Relaxed structures from a DFT study of P on O's site in HfZrO4 (P-1)

They can include metastable forms and reference structures, such as a clean host or a free molecule. Learned potentials proposed many of the starting structures, and made any amorphous part.

A periodic cell (Hf24O95PZr24, charge +2, atomic moments summing to 0.6 μB), relaxed in r2SCAN:
144
Lattice="4.2063 -10.4216 -5.2528 -4.2767 -10.3946 5.2606 -6.9153 -0.0147 -10.4522" pbc="T T T"
Zr -3.623 -10.67 -14.213
O -2.292 -9.06 -13.036
O -4.285 -11.277 -12.268
O -4.317 -6.099 -12.258
Zr -0.92 -10.283 -11.934
Hf -3.131 -7.611 -11.563
Hf -3.176 -12.828 -11.546
O -4.895 -13.864 -11.28
O -4.827 -8.699 -11.274
O -6.758 -16.895 -10.559
O -6.709 -11.704 -10.559
O -1.584 -11.707 -10.584
O -6.69 -6.515 -10.558
O -6.794 -1.398 -10.595
O -2.048 -9.163 -10.371
O -3.902 -12.173 -9.652
O -3.881 -6.963 -9.67
O -3.907 -17.493 -9.55
Hf -5.773 -18.288 -9.442
Hf -5.63 -13.231 -9.373
Hf -5.603 -8.032 -9.368
Hf -0.49 -8.037 -9.402
Hf -5.718 -2.93 -9.358
Zr -2.734 -15.856 -8.933
Zr -7.92 -15.814 -8.924
Zr -7.844 -10.639 -8.921
Zr -2.719 -10.648 -8.934
Zr -7.853 -5.479 -8.907
Zr -2.701 -5.442 -8.947
O -4.482 -14.784 -8.686
O 0.664 -9.558 -8.713
O -4.446 -9.55 -8.654
O -4.428 -4.315 -8.655
O -6.321 -16.934 -7.961
O -1.14 -11.794 -7.974
O -1.115 -6.584 -7.987
O -6.204 -1.386 -7.964
O -6.253 -11.778 -7.934
O -6.24 -6.581 -7.939
O -6.774 -14.25 -7.724
O -1.641 -14.29 -7.741
O -6.754 -9.068 -7.688
O -1.623 -9.069 -7.749
O -6.758 -3.871 -7.719
O 1.67 -11.303 -7.066
O -3.442 -16.478 -7.004
O -8.579 -11.348 -7.017
O -3.433 -11.297 -7.017
O -3.419 -6.083 -7.03
O -8.53 -6.059 -6.948
Zr -0.05 -10.205 -6.771
Zr -5.177 -15.406 -6.747
Zr -5.14 -10.182 -6.743
Zr -5.145 -4.993 -6.734
Hf -2.283 -18.004 -6.302
Hf -7.373 -12.846 -6.342
Hf -2.258 -12.82 -6.324
Hf -7.367 -7.604 -6.288
Hf -2.226 -7.596 -6.338
O -4.013 -19.101 -6.115
O 1.13 -8.675 -6.068
O -9.105 -13.883 -5.953
O -3.998 -13.881 -6.046
O -3.943 -8.656 -6.045
O -9.152 -8.561 -6.048
O -3.961 -3.457 -6.045
O -0.703 -11.701 -5.355
O -0.666 -6.479 -5.352
O -5.845 -16.898 -5.345
O -0.708 -16.909 -5.335
O -5.843 -11.708 -5.293
O -5.823 -6.476 -5.311
O -1.199 -14.354 -5.121
O -6.327 -14.327 -5.101
O -6.204 -9.111 -5.085
O -1.167 -9.138 -5.12
O -6.276 -3.928 -5.104
O -1.147 -3.915 -5.126
P -8.876 -10.453 -4.536
O 2.122 -6.943 -4.45
O -3.002 -1.733 -4.452
O -3.039 -17.382 -4.429
O -3.009 -12.17 -4.418
O 2.078 -12.158 -4.433
O -2.967 -6.936 -4.429
O -8.283 -12.008 -4.348
Hf 0.407 -8.026 -4.152
Hf -4.697 -13.281 -4.135
Hf 0.373 -13.239 -4.146
Hf -4.654 -7.975 -4.137
Hf -4.7 -2.838 -4.126
Zr -1.83 -15.856 -3.711
Zr -1.814 -10.642 -3.72
Zr -1.784 -5.416 -3.702
Zr -6.569 -10.585 -3.609
O -3.572 -14.777 -3.436
O 1.554 -14.758 -3.437
O -3.58 -9.57 -3.428
O 1.603 -9.524 -3.442
O -3.529 -4.335 -3.426
O -0.252 -16.976 -2.717
O -5.245 -11.845 -2.652
O -0.228 -11.77 -2.733
O -5.354 -6.574 -2.705
O -0.206 -6.558 -2.73
O -0.79 -19.465 -2.509
O -5.886 -14.274 -2.484
O -0.754 -14.262 -2.504
O -0.715 -9.052 -2.503
O -0.713 -3.853 -2.503
O -5.81 -9.056 -2.449
O -2.571 -16.488 -1.799
O -2.5 -11.268 -1.773
O -7.619 -11.221 -1.84
O -2.52 -6.089 -1.788
Zr -4.29 -15.388 -1.5
Zr 0.839 -15.376 -1.537
Zr 0.867 -10.191 -1.525
Zr -4.261 -5.001 -1.501
Zr 0.872 -4.991 -1.515
Zr -4.186 -10.183 -1.433
Hf -1.436 -18.02 -1.106
Hf -6.503 -12.807 -1.051
Hf -1.364 -12.804 -1.077
Hf -1.334 -7.589 -1.081
Hf -1.402 -2.407 -1.116
O -3.094 -13.87 -0.793
O -3.045 -8.663 -0.77
O -3.095 -3.48 -0.787
O -4.938 -11.674 -0.078
O -0.386 -19.515 0.096
O -0.285 -14.335 0.114
O -5.385 -9.119 0.141
O -0.244 -9.134 0.119
O -0.289 -3.983 0.114
O -2.125 -12.137 0.813
O -2.102 -6.961 0.837
Hf -3.852 -13.195 1.105
Hf -3.829 -8.022 1.134
Zr -6.076 -10.612 1.536
O -2.686 -14.698 1.842
O -2.662 -9.539 1.835
O -4.498 -11.75 2.517
Zr -3.419 -10.218 3.74

A periodic cell (Hf24O95PZr24, charge +5), relaxed in r2SCAN:
144
Lattice="4.2063 -10.4216 -5.2528 -4.2767 -10.3946 5.2606 -6.9153 -0.0147 -10.4522" pbc="T T T"
Zr -3.655 -10.681 -14.18
O -2.336 -9.129 -13.078
O -4.291 -11.296 -12.242
O -4.315 -6.088 -12.235
Zr -1.028 -10.418 -11.95
Hf -3.206 -12.868 -11.519
Hf -3.126 -7.591 -11.549
O -4.903 -13.889 -11.252
O -4.799 -8.706 -11.273
O -6.781 -16.903 -10.554
O -6.7 -11.719 -10.553
O -1.622 -11.739 -10.552
O -6.684 -6.5 -10.539
O -6.685 -1.287 -10.548
O -1.903 -9.161 -10.394
O -3.844 -6.97 -9.664
O -3.893 -12.216 -9.597
Hf -5.965 -18.355 -9.465
Hf -5.635 -13.251 -9.352
Hf -5.582 -8.025 -9.386
Hf -5.631 -2.857 -9.377
Hf -0.546 -7.956 -9.283
O -3.849 -17.786 -8.982
Zr -7.931 -15.803 -8.897
Zr -7.831 -10.647 -8.929
Zr -2.716 -10.648 -8.923
Zr -7.821 -5.439 -8.895
Zr -2.723 -5.403 -8.929
Zr -2.646 -15.733 -8.814
O 0.647 -9.527 -8.785
O -4.486 -14.897 -8.716
O -4.428 -9.552 -8.663
O -4.453 -4.338 -8.642
O -6.262 -11.772 -7.952
O -1.123 -11.77 -7.958
O -6.331 -16.976 -7.935
O -6.237 -6.587 -7.92
O -1.135 -6.55 -7.93
O -6.193 -1.374 -7.93
O -6.746 -14.265 -7.722
O -1.612 -14.251 -7.733
O -6.732 -9.064 -7.74
O -1.631 -9.031 -7.734
O -6.751 -3.864 -7.695
O 1.691 -11.261 -7.065
O -8.562 -11.288 -6.995
O -3.397 -11.251 -6.999
O -3.447 -6.071 -7.004
O -3.308 -16.314 -6.859
O -8.554 -6.153 -6.874
Zr -5.139 -10.219 -6.763
Zr -0.056 -10.205 -6.769
Zr -5.17 -15.406 -6.712
Zr -5.166 -4.989 -6.72
O -4.043 -18.89 -6.617
Hf -7.338 -7.7 -6.365
Hf -7.415 -12.841 -6.34
Hf -2.249 -12.79 -6.285
Hf -2.251 -7.575 -6.301
Hf -2.1 -17.794 -6.144
O -3.999 -13.836 -6.055
O 1.089 -8.645 -6.091
O -9.128 -13.885 -5.991
O -4.005 -8.628 -6.033
O -3.967 -3.44 -6.041
O -9.07 -8.699 -5.787
O -5.798 -11.773 -5.37
O -5.802 -16.907 -5.314
O -0.692 -11.656 -5.323
O -0.686 -6.46 -5.325
O -0.619 -16.801 -5.239
O -6.002 -6.525 -5.24
O -6.312 -14.353 -5.101
O -1.172 -14.299 -5.105
O -6.311 -9.219 -5.125
O -1.205 -9.114 -5.102
O -6.248 -3.937 -5.07
O -1.156 -3.891 -5.113
O -2.999 -1.7 -4.452
O -3.039 -17.384 -4.398
O 2.117 -12.163 -4.427
O -8.189 -12.125 -4.416
O -3.017 -12.13 -4.393
O 2.143 -6.975 -4.435
O -3.016 -6.909 -4.414
Hf -4.689 -7.957 -4.189
Hf -4.694 -13.265 -4.142
Hf 0.393 -13.212 -4.127
Hf 0.397 -8.014 -4.138
Hf -4.668 -2.808 -4.118
Zr -6.833 -10.854 -3.809
Zr -1.826 -10.605 -3.704
Zr -1.771 -5.401 -3.688
Zr -1.817 -15.77 -3.642
O -3.576 -14.758 -3.421
O 1.565 -14.758 -3.411
O -3.715 -9.522 -3.353
O 1.578 -9.537 -3.442
O -3.506 -4.303 -3.406
P -7.806 -8.647 -2.868
O -0.269 -16.968 -2.683
O -5.353 -11.755 -2.707
O -0.259 -11.754 -2.723
O -0.205 -6.558 -2.718
O -6.221 -8.834 -2.614
O -5.26 -6.539 -2.631
O -0.765 -19.456 -2.527
O -0.747 -14.252 -2.49
O -5.881 -14.235 -2.474
O -0.737 -9.048 -2.494
O -0.712 -3.825 -2.493
O -2.587 -16.452 -1.775
O -7.691 -11.217 -1.83
O -2.484 -6.054 -1.755
O -2.515 -11.245 -1.741
Zr 0.847 -15.399 -1.52
Zr -4.308 -15.348 -1.466
Zr 0.86 -10.189 -1.514
Zr 0.854 -4.988 -1.503
Zr -4.167 -4.924 -1.48
Zr -4.172 -10.216 -1.438
Hf -1.486 -18.002 -1.125
Hf -1.356 -12.808 -1.053
Hf -1.334 -7.588 -1.06
Hf -1.335 -2.359 -1.093
Hf -6.513 -12.794 -1.04
O -3.105 -13.838 -0.784
O -3.051 -3.405 -0.779
O -3.058 -8.659 -0.74
O -4.947 -11.651 -0.075
O -0.404 -19.546 0.072
O -0.298 -14.339 0.121
O -5.412 -9.058 0.07
O -0.228 -9.133 0.109
O -0.266 -3.933 0.131
O -2.132 -12.117 0.828
O -2.075 -6.943 0.868
Hf -3.854 -13.183 1.123
Hf -3.783 -7.997 1.163
Zr -6.083 -10.574 1.541
O -2.702 -14.708 1.831
O -2.607 -9.469 1.897
O -4.472 -11.718 2.536
Zr -3.384 -10.198 3.727

A periodic cell (Hf24O95PZr24, charge +4, atomic moments summing to 0.7 μB), relaxed in r2SCAN:
144
Lattice="4.2063 -10.4216 -5.2528 -4.2767 -10.3946 5.2606 -6.9153 -0.0147 -10.4522" pbc="T T T"
Zr -3.681 -10.689 -14.182
O -2.459 -9.125 -13.04
O -4.308 -11.303 -12.246
O -4.317 -6.072 -12.24
Zr -1.059 -10.404 -11.957
Hf -3.141 -7.58 -11.553
Hf -3.217 -12.868 -11.524
O -4.911 -13.888 -11.257
O -4.814 -8.695 -11.268
O -6.798 -16.881 -10.588
O -6.711 -11.705 -10.553
O -1.632 -11.724 -10.559
O -6.69 -1.281 -10.552
O -6.684 -6.486 -10.546
O -1.88 -9.142 -10.402
O -3.851 -6.963 -9.66
O -3.903 -12.2 -9.607
Hf -6.045 -18.376 -9.456
Hf -5.647 -13.239 -9.355
Hf -5.594 -8.014 -9.379
Hf -5.598 -2.828 -9.385
Hf -0.534 -7.939 -9.282
Zr -7.93 -15.779 -8.906
Zr -7.839 -10.638 -8.927
Zr -2.719 -10.637 -8.924
Zr -7.821 -5.426 -8.9
Zr -2.719 -5.395 -8.936
Zr -2.65 -15.731 -8.845
O 0.645 -9.526 -8.782
O -4.489 -14.87 -8.723
O -4.431 -9.538 -8.666
O -4.446 -4.329 -8.656
O -1.125 -11.761 -7.97
O -6.333 -16.975 -7.946
O -6.264 -11.758 -7.948
O -6.244 -6.57 -7.927
O -1.135 -6.545 -7.936
O -6.203 -1.356 -7.937
O -6.749 -14.25 -7.722
O -1.612 -14.243 -7.745
O -6.741 -9.044 -7.719
O -1.635 -9.029 -7.734
O -6.746 -3.85 -7.703
O 1.693 -11.257 -7.061
O -8.569 -11.281 -7.003
O -3.401 -11.249 -7.011
O -3.437 -6.057 -7.006
O -3.314 -16.336 -6.906
O -8.562 -6.137 -6.889
O -4.009 -18.891 -6.757
Zr -5.137 -10.193 -6.759
Zr -0.053 -10.196 -6.773
Zr -5.157 -15.403 -6.728
Zr -5.163 -4.982 -6.724
Hf -2.091 -17.879 -6.276
Hf -7.399 -12.805 -6.321
Hf -2.252 -12.785 -6.302
Hf -7.351 -7.667 -6.337
Hf -2.257 -7.573 -6.294
O -3.997 -13.836 -6.07
O 1.094 -8.635 -6.097
O -3.971 -3.419 -6.054
O -9.114 -13.862 -5.992
O -3.991 -8.629 -6.034
O -9.104 -8.694 -5.788
O -5.777 -11.737 -5.359
O -5.806 -16.9 -5.323
O -0.641 -16.833 -5.301
O -0.687 -11.67 -5.343
O -5.955 -6.494 -5.278
O -0.679 -6.449 -5.33
O -6.307 -14.34 -5.106
O -1.175 -14.317 -5.124
O -6.28 -9.181 -5.115
O -1.178 -9.113 -5.112
O -6.252 -3.915 -5.08
O -1.163 -3.878 -5.123
O -3.043 -17.419 -4.472
O -2.996 -1.694 -4.456
O -3 -12.155 -4.409
O 2.105 -12.173 -4.434
O -8.161 -12.072 -4.403
O 2.152 -6.969 -4.439
O -3.002 -6.915 -4.408
Hf -4.693 -13.261 -4.153
Hf 0.378 -13.222 -4.135
Hf -4.683 -7.998 -4.141
Hf 0.398 -8.007 -4.142
Hf -4.667 -2.799 -4.126
O -7.988 -7.295 -3.889
Zr -6.771 -10.773 -3.752
Zr -1.845 -15.81 -3.707
Zr -1.81 -10.616 -3.707
Zr -1.777 -5.4 -3.699
O 1.561 -9.54 -3.45
O -3.59 -14.773 -3.447
O 1.563 -14.746 -3.418
O -3.57 -9.537 -3.424
O -3.511 -4.299 -3.422
P -8.06 -8.642 -3.069
O -0.285 -16.956 -2.724
O -5.329 -11.779 -2.703
O -0.234 -11.762 -2.721
O -5.276 -6.519 -2.681
O -0.203 -6.546 -2.722
O -0.76 -19.446 -2.519
O -0.767 -14.257 -2.51
O -5.884 -14.234 -2.478
O -5.838 -8.972 -2.499
O -0.723 -9.038 -2.489
O -0.713 -3.817 -2.498
O -2.608 -16.468 -1.818
O -2.527 -11.253 -1.775
O -7.708 -11.184 -1.828
O -2.49 -6.05 -1.771
Zr 0.822 -15.385 -1.534
Zr -4.312 -15.344 -1.481
Zr -4.221 -10.16 -1.48
Zr 0.852 -10.182 -1.51
Zr 0.856 -4.969 -1.506
Zr -4.184 -4.931 -1.492
Hf -1.491 -17.988 -1.147
Hf -1.374 -12.785 -1.077
Hf -1.336 -7.577 -1.068
Hf -1.341 -2.36 -1.095
Hf -6.515 -12.777 -1.048
O -3.106 -13.844 -0.793
O -3.06 -8.645 -0.76
O -3.054 -3.419 -0.789
O -4.949 -11.633 -0.087
O -0.447 -19.56 0.067
O -0.305 -14.323 0.114
O -5.398 -9.061 0.119
O -0.238 -9.119 0.118
O -0.252 -3.919 0.126
O -2.14 -12.106 0.814
O -2.083 -6.924 0.85
Hf -3.861 -13.168 1.108
Hf -3.795 -7.989 1.144
Zr -6.078 -10.567 1.537
O -2.705 -14.694 1.825
O -2.613 -9.459 1.89
O -4.477 -11.714 2.529
Zr -3.388 -10.189 3.725

A periodic cell (Hf12O47PZr12, charge +1), relaxed in r2SCAN:
72
Lattice="-6.0065 5.1987 -5.2178 -6.0416 -5.2094 -5.2139 -3.3502 0.0228 10.493" pbc="T T T"
O -8.608 -0.845 -7.121
Zr -10.377 0.157 -6.664
Hf -7.453 -2.369 -6.363
Hf -7.385 2.758 -6.342
O -9.012 1.511 -5.895
O -10.956 -1.286 -5.302
O -6.424 -3.952 -5.159
O -11.427 1.261 -5.103
O -6.226 1.294 -5.081
O -8.133 -1.726 -4.438
O -8.134 3.412 -4.441
Hf -5.035 -2.758 -4.186
Hf -9.841 -2.829 -4.111
Hf -9.846 2.358 -4.124
Zr -12.08 -0.24 -3.654
Zr -6.976 -0.156 -3.708
O -8.665 0.906 -3.339
O -10.48 -1.367 -2.704
O -5.435 -1.314 -2.74
O -5.305 3.877 -2.733
O -5.866 -3.899 -2.548
O -10.992 1.326 -2.467
O -5.824 1.381 -2.491
O -12.798 -0.905 -1.769
O -7.68 -0.897 -1.787
O -7.645 4.284 -1.808
O -2.429 -0.708 -1.693
Zr -14.535 0.199 -1.457
Zr -9.369 0.209 -1.477
Zr -4.238 0.214 -1.514
Hf -6.502 -2.383 -1.081
Hf -6.476 2.789 -1.07
O -3.132 1.831 -0.858
O -8.183 -3.508 -0.781
O -8.159 1.713 -0.754
O -10.001 -1.308 -0.09
O -4.887 -1.317 -0.138
O -10.453 1.257 0.136
O -5.359 1.258 0.136
O -7.209 -1.744 0.809
O -12.369 -1.636 0.836
O -7.223 3.478 0.816
Hf -8.92 -2.83 1.109
Hf -8.884 2.367 1.146
Zr -0.963 -0.279 1.48
Zr -5.995 -0.24 1.533
Zr -11.041 -0.25 1.551
O -7.658 0.875 1.836
O -2.656 0.856 1.785
O -7.769 -4.308 1.872
P -12.253 2.088 2.192
O -9.561 -1.373 2.536
O -4.429 -1.389 2.515
O -9.553 3.849 2.523
O -10.103 -3.836 2.742
O -9.827 1.304 2.821
O -4.924 1.342 2.769
O -6.723 -0.944 3.487
Zr -3.366 0.195 3.733
Zr -8.391 0.236 3.787
Hf -5.583 -2.458 4.147
Hf -5.55 2.83 4.164
O -7.231 1.745 4.496
O -7.338 -3.54 4.578
O -9.208 -1.238 5.123
O -4.087 -1.296 5.151
O -9.13 3.93 5.158
O -4.463 1.282 5.377
O -6.357 -1.898 6.129
Hf -8.028 2.42 6.354
Zr -5.1 -0.161 6.817
O -6.885 0.84 7.021

A periodic cell (Hf12O47PZr12, charge +1), relaxed in r2SCAN:
72
Lattice="-6.0065 5.1987 -5.2178 -6.0416 -5.2094 -5.2139 -3.3502 0.0228 10.493" pbc="T T T"
O -8.603 -0.905 -7.051
Zr -10.411 0.064 -6.68
Hf -7.424 -2.409 -6.325
O -9.039 1.649 -6.226
O -10.963 -1.334 -5.276
O -6.356 -3.918 -5.131
O -11.352 1.247 -5.105
O -6.223 1.315 -5.071
O -8.107 3.39 -4.46
O -8.129 -1.747 -4.397
Hf -4.919 -2.676 -4.183
Hf -9.84 -2.836 -4.091
Hf -9.861 2.419 -4.098
Zr -6.982 -0.16 -3.709
Zr -12.064 -0.235 -3.642
O -8.712 0.881 -3.45
O -10.478 -1.36 -2.69
O -5.427 -1.289 -2.721
O -5.309 3.865 -2.724
O -5.84 -3.887 -2.545
O -5.84 1.379 -2.482
O -10.982 1.352 -2.442
O -12.797 -0.919 -1.773
O -7.693 -0.879 -1.796
O -7.623 4.292 -1.81
O -2.434 -0.746 -1.709
Zr -9.4 0.213 -1.479
Zr -4.23 0.231 -1.501
Zr -14.498 0.246 -1.446
Hf -6.5 -2.377 -1.1
Hf -6.501 2.769 -1.054
O -8.164 -3.52 -0.775
O -8.193 1.717 -0.769
O -3.098 1.787 -0.789
O -10.001 -1.299 -0.086
O -4.877 -1.324 -0.134
O -5.365 1.255 0.132
O -10.486 1.269 0.207
O -7.216 -1.735 0.76
O -12.372 -1.619 0.845
O -7.234 3.494 0.816
Hf -8.921 -2.83 1.117
Hf -8.892 2.371 1.159
Zr -6.009 -0.249 1.51
Zr -0.951 -0.246 1.484
Zr -11.052 -0.268 1.611
O -2.647 0.842 1.798
O -7.647 0.892 1.828
O -7.717 -4.257 1.906
O -9.559 -1.369 2.543
O -4.408 -1.374 2.515
P -12.309 1.909 2.501
O -9.53 3.868 2.534
O -10.059 -3.829 2.769
O -4.915 1.342 2.779
O -9.785 1.318 2.857
O -6.771 -1.016 3.334
Zr -3.351 0.199 3.746
Zr -8.355 0.213 3.789
Hf -10.588 2.852 4.147
Hf -5.594 -2.396 4.215
Hf -5.54 2.833 4.179
O -7.205 1.713 4.528
O -7.243 -3.593 4.697
O -9.228 -1.221 5.128
O -4.04 -1.307 5.154
O -9.094 3.969 5.166
O -4.449 1.278 5.39
O -6.505 -1.489 5.891
Hf -8.015 2.412 6.374
Zr -5.155 -0.207 6.794
O -6.838 0.961 7.123

A periodic cell (Hf12O47PZr12, charge +3), relaxed in r2SCAN:
72
Lattice="-6.0065 5.1987 -5.2178 -6.0416 -5.2094 -5.2139 -3.3502 0.0228 10.493" pbc="T T T"
O -8.583 -0.785 -7.077
O -9.059 1.877 -6.775
Zr -10.428 0.061 -6.706
Hf -7.464 -2.373 -6.358
O -10.957 -1.313 -5.303
O -6.452 -3.968 -5.172
O -11.248 1.266 -5.128
O -6.243 1.315 -5.108
O -8.132 3.329 -4.503
O -8.093 -1.788 -4.413
Hf -5.146 -2.78 -4.175
Hf -9.836 -2.839 -4.114
Hf -9.892 2.456 -4.035
Zr -12.05 -0.243 -3.654
Zr -6.968 -0.153 -3.707
O -8.724 0.855 -3.512
O -10.472 -1.37 -2.716
O -5.394 -1.359 -2.703
O -5.309 3.858 -2.717
O -5.926 -3.916 -2.531
O -10.986 1.367 -2.452
O -5.808 1.352 -2.506
O -7.654 -0.877 -1.796
O -7.663 4.245 -1.825
O -12.744 -0.86 -1.735
O -2.375 -0.734 -1.703
Zr -9.366 0.191 -1.518
Zr -4.216 0.182 -1.51
Zr -14.475 0.238 -1.448
Hf -6.479 -2.374 -1.064
Hf -6.476 2.747 -1.068
O -3.143 1.83 -0.886
O -8.126 -3.541 -0.758
O -8.177 1.714 -0.792
O -9.947 -1.328 -0.118
O -4.855 -1.305 -0.093
O -10.446 1.226 0.12
O -5.368 1.246 0.136
O -7.167 -1.755 0.829
O -7.214 3.48 0.82
O -12.309 -1.703 0.883
Hf -8.879 -2.843 1.106
Hf -8.882 2.378 1.118
Zr -10.94 -0.327 1.521
Zr -1 -0.301 1.496
Zr -6.011 -0.208 1.56
O -2.686 0.806 1.773
O -7.709 0.85 1.83
O -7.709 -4.282 1.906
P -12.379 1.704 2.075
O -9.512 -1.381 2.559
O -4.444 -1.375 2.565
O -9.488 3.875 2.556
O -10.071 -3.83 2.737
O -4.921 1.343 2.774
O -9.902 1.394 2.786
O -6.715 -0.911 3.584
Zr -8.409 0.247 3.78
Zr -3.358 0.201 3.757
Hf -5.579 -2.467 4.199
Hf -5.535 2.814 4.165
Hf -10.534 2.887 4.161
O -7.259 1.781 4.475
O -7.332 -3.481 4.669
O -9.213 -1.21 5.135
O -4.113 -1.298 5.189
O -9.074 3.963 5.201
O -4.434 1.285 5.373
Hf -7.988 2.392 6.364
O -6.239 -2.068 6.472
Zr -5.067 -0.134 6.844
O -6.888 0.77 6.99

A periodic cell (Hf12O47PZr12, charge +5), relaxed in HSE06:
72
Lattice="-6.0065 5.1987 -5.2178 -6.0416 -5.2094 -5.2139 -3.3502 0.0228 10.493" pbc="T T T"
O -8.571 -0.79 -7.11
Zr -10.381 -0.006 -6.68
O -9.115 1.923 -6.646
Hf -7.482 -2.4 -6.352
Hf -7.17 3.016 -6.175
O -10.984 -1.323 -5.29
O -6.403 -3.923 -5.159
O -6.285 1.296 -5.191
O -11.245 1.249 -5.135
O -8.132 -1.75 -4.449
O -8.108 3.42 -4.416
Hf -5.036 -2.733 -4.232
Hf -9.848 -2.838 -4.118
Hf -9.889 2.463 -4.046
Zr -12.05 -0.237 -3.663
Zr -6.998 -0.173 -3.705
O -8.707 0.87 -3.506
O -10.492 -1.369 -2.723
O -5.407 -1.354 -2.719
O -5.311 3.829 -2.675
O -5.692 -3.93 -2.594
O -5.822 1.325 -2.532
O -10.955 1.358 -2.487
O -7.674 -0.887 -1.815
O -7.662 4.289 -1.8
O -12.742 -0.849 -1.737
O -2.373 -0.68 -1.653
Zr -9.374 0.161 -1.54
Zr -4.241 0.176 -1.516
Zr -14.432 0.256 -1.461
Hf -6.452 -2.383 -1.076
Hf -6.492 2.742 -1.085
O -3.179 1.824 -0.891
O -8.105 -3.556 -0.757
O -8.239 1.734 -0.807
O -9.988 -1.364 -0.142
O -4.87 -1.287 -0.096
O -10.525 1.172 0.107
O -5.417 1.231 0.135
O -7.18 -1.71 0.805
O -7.235 3.492 0.809
O -12.34 -1.783 0.862
Hf -8.908 2.44 1.048
Hf -8.864 -2.845 1.086
Zr -11.036 -0.44 1.415
Zr -6.061 -0.184 1.547
Zr -0.947 -0.219 1.577
O -2.634 0.87 1.837
O -7.672 -4.25 1.934
O -7.893 0.855 1.892
P -12.019 1.756 2.349
O -9.578 -1.332 2.52
O -4.507 -1.347 2.547
O -10.43 1.576 2.609
O -9.46 3.9 2.614
O -10.045 -3.828 2.732
O -4.949 1.313 2.747
O -6.769 -0.915 3.608
Zr -3.362 0.213 3.741
Zr -8.396 0.183 3.777
Hf -5.547 -2.501 4.142
Hf -5.574 2.77 4.119
O -7.317 1.755 4.451
O -7.278 -3.469 4.691
O -9.21 -1.244 5.149
O -4.185 -1.315 5.219
O -9.04 4.028 5.271
O -4.421 1.256 5.36
Hf -8.023 2.338 6.371
O -6.243 -2.145 6.715
Zr -5.048 -0.102 6.892
O -6.888 0.724 6.982

A periodic cell (Hf12O47PZr12, charge +4, net moment 1 μB), relaxed in HSE06:
72
Lattice="-6.0065 5.1987 -5.2178 -6.0416 -5.2094 -5.2139 -3.3502 0.0228 10.493" pbc="T T T"
O -8.605 -0.761 -7.105
O -9.09 1.916 -6.762
Zr -10.435 0.001 -6.684
Hf -7.493 -2.372 -6.362
O -10.985 -1.32 -5.289
O -6.454 -3.951 -5.172
O -11.233 1.25 -5.131
O -6.26 1.303 -5.125
O -8.121 3.361 -4.475
O -8.115 -1.763 -4.431
Hf -5.133 -2.76 -4.225
Hf -9.845 -2.843 -4.104
Hf -9.892 2.463 -4.028
Zr -6.985 -0.16 -3.697
Zr -12.062 -0.242 -3.646
O -8.711 0.863 -3.495
O -10.494 -1.363 -2.712
O -5.4 -1.361 -2.717
O -5.329 3.838 -2.689
O -5.819 -3.943 -2.565
O -5.812 1.325 -2.505
O -10.971 1.364 -2.455
O -7.673 -0.886 -1.811
O -7.681 4.249 -1.824
O -12.759 -0.852 -1.739
O -2.376 -0.709 -1.681
Zr -9.374 0.179 -1.526
Zr -4.223 0.177 -1.508
Zr -14.458 0.25 -1.452
Hf -6.466 -2.38 -1.074
Hf -6.503 2.728 -1.061
O -3.173 1.831 -0.886
O -8.114 -3.56 -0.751
O -8.22 1.708 -0.781
O -9.969 -1.326 -0.123
O -4.86 -1.3 -0.099
O -10.5 1.21 0.131
O -5.388 1.231 0.148
O -7.169 -1.728 0.81
O -7.235 3.495 0.821
O -12.325 -1.715 0.879
Hf -8.869 -2.835 1.1
Hf -8.913 2.401 1.11
Zr -10.973 -0.361 1.479
Zr -0.994 -0.279 1.533
Zr -6.041 -0.196 1.568
O -2.66 0.83 1.811
O -7.684 -4.254 1.937
O -7.759 0.86 1.861
P -12.282 1.763 2.17
O -9.557 -1.351 2.535
O -4.486 -1.355 2.564
O -9.477 3.912 2.582
O -10.052 -3.823 2.741
O -10.053 1.432 2.739
O -4.926 1.327 2.774
O -6.776 -0.912 3.583
Zr -3.361 0.206 3.754
Zr -8.445 0.25 3.757
Hf -5.576 -2.46 4.171
Hf -5.559 2.799 4.154
Hf -10.512 2.946 4.212
O -7.296 1.769 4.468
O -7.316 -3.48 4.705
O -9.228 -1.214 5.129
O -4.147 -1.288 5.199
O -9.065 3.998 5.232
O -4.426 1.281 5.374
Hf -8.002 2.366 6.376
O -6.185 -2.081 6.578
Zr -5.049 -0.098 6.878
O -6.876 0.759 7.003
